Relaxed surfaces of Zr2AlC (P63/mmc)

Miller indices refer to the conventional cell with roughly a = 3.3 Å, c = 14.6 Å. A slab's termination, or an adsorbate's site, needn't be the most stable one. Unless it was free, the lattice is the bulk crystal's, which may come from another functional.

A (10-10) slab with CO added as an adsorbate (Al12C13OZr24), relaxed in RPBE with the first 32 atoms held:
50
Lattice="6.677 0 0 0 14.6847 0 0 0 24.6374" pbc="T T F"
Zr 0 1.295 7.394
Zr 3.339 1.295 7.394
Al 1.669 3.671 7.402
Al 5.008 3.671 7.402
Zr 0 6.048 7.394
Zr 3.339 6.048 7.394
C 1.669 7.391 8.127
C 5.008 7.391 8.127
C 1.669 14.636 8.127
C 5.008 14.636 8.127
Zr 0 8.598 9.165
Zr 3.339 8.598 9.165
Zr 0 13.429 9.165
Zr 3.339 13.429 9.165
Al 0 3.671 9.59
Al 3.339 3.671 9.59
Zr 1.669 1.275 10.114
Zr 5.008 1.275 10.114
Zr 1.669 6.068 10.114
Zr 5.008 6.068 10.114
Al 1.669 11.014 10.159
Al 5.008 11.014 10.159
C 0 0 11.069
C 3.339 0 11.069
C 0 7.342 11.069
C 3.339 7.342 11.069
Al 1.669 3.671 11.978
Al 5.008 3.671 11.978
Zr 1.669 8.617 12.024
Zr 5.008 8.617 12.024
Zr 1.669 13.41 12.024
Zr 5.008 13.41 12.024
Al 3.322 11.011 12.528
Al 0.017 11.013 12.614
Zr 3.347 1.267 12.96
Zr 6.666 1.256 12.982
Zr -0.001 6.084 12.971
Zr 3.338 6.078 12.962
C 1.672 0.074 13.934
C 4.989 0.061 13.987
C 1.664 7.291 14.012
C 5.01 7.288 14.015
Zr 0 8.638 14.743
Zr 3.329 8.589 14.768
Al 1.717 10.999 14.817
Al 4.933 11.009 14.764
Zr 0.057 13.376 14.814
Zr 3.296 13.488 14.891
C 1.507 13.033 16.409
O 2.546 13.24 17.061

A (10-10) slab with CO added as an adsorbate (Al12C13OZr24), relaxed in RPBE with the first 32 atoms held:
50
Lattice="6.677 0 0 0 14.6847 0 0 0 24.6374" pbc="T T F"
Zr 0 1.295 7.394
Zr 3.339 1.295 7.394
Al 1.669 3.671 7.402
Al 5.008 3.671 7.402
Zr 0 6.048 7.394
Zr 3.339 6.048 7.394
C 1.669 7.391 8.127
C 5.008 7.391 8.127
C 1.669 14.636 8.127
C 5.008 14.636 8.127
Zr 0 8.598 9.165
Zr 3.339 8.598 9.165
Zr 0 13.429 9.165
Zr 3.339 13.429 9.165
Al 0 3.671 9.59
Al 3.339 3.671 9.59
Zr 1.669 1.275 10.114
Zr 5.008 1.275 10.114
Zr 1.669 6.068 10.114
Zr 5.008 6.068 10.114
Al 1.669 11.014 10.159
Al 5.008 11.014 10.159
C 0 0 11.069
C 3.339 0 11.069
C 0 7.342 11.069
C 3.339 7.342 11.069
Al 1.669 3.671 11.978
Al 5.008 3.671 11.978
Zr 1.669 8.617 12.024
Zr 5.008 8.617 12.024
Zr 1.669 13.41 12.024
Zr 5.008 13.41 12.024
Al 0.044 11.03 12.493
Al 3.294 11.016 12.613
Zr 0.038 6.061 12.922
Zr 3.338 1.255 12.98
Zr 6.674 1.262 12.964
Zr 3.313 6.07 12.989
C 1.666 7.307 13.94
C 1.67 0.036 14.001
C 4.998 0.047 14.017
C 5.051 7.246 13.983
Al 5.104 10.983 14.66
Zr 3.333 13.351 14.728
Zr 3.276 8.664 14.784
Zr -0.001 13.434 14.763
Zr 0.049 8.469 14.949
Al 1.561 11.01 14.901
C 4.806 7.283 15.478
O 5.804 7.093 16.331

A (10-10) slab with CO added as an adsorbate (Al12C13OZr24), relaxed in RPBE with the first 32 atoms held:
50
Lattice="6.677 0 0 0 14.6847 0 0 0 24.6374" pbc="T T F"
Zr 0 1.295 7.394
Zr 3.339 1.295 7.394
Al 1.669 3.671 7.402
Al 5.008 3.671 7.402
Zr 0 6.048 7.394
Zr 3.339 6.048 7.394
C 1.669 7.391 8.127
C 5.008 7.391 8.127
C 1.669 14.636 8.127
C 5.008 14.636 8.127
Zr 0 8.598 9.165
Zr 3.339 8.598 9.165
Zr 0 13.429 9.165
Zr 3.339 13.429 9.165
Al 0 3.671 9.59
Al 3.339 3.671 9.59
Zr 1.669 1.275 10.114
Zr 5.008 1.275 10.114
Zr 1.669 6.068 10.114
Zr 5.008 6.068 10.114
Al 1.669 11.014 10.159
Al 5.008 11.014 10.159
C 0 0 11.069
C 3.339 0 11.069
C 0 7.342 11.069
C 3.339 7.342 11.069
Al 1.669 3.671 11.978
Al 5.008 3.671 11.978
Zr 1.669 8.617 12.024
Zr 5.008 8.617 12.024
Zr 1.669 13.41 12.024
Zr 5.008 13.41 12.024
Al 0.001 11.015 12.604
Al 3.338 11.007 12.607
Zr 0 1.264 12.958
Zr 3.339 1.264 12.967
Zr 0 6.071 12.967
Zr 3.339 6.073 12.956
C 1.667 0.056 14.008
C 5.01 0.056 14.009
C 1.694 7.285 13.988
C 4.983 7.285 13.989
Zr 0 8.64 14.756
Zr 3.339 8.589 14.78
Zr 0 13.439 14.775
Zr 3.338 13.402 14.756
Al 1.662 11.023 14.859
Al 5.014 11.023 14.856
C 6.673 9.591 16.814
O 6.671 9.959 17.928
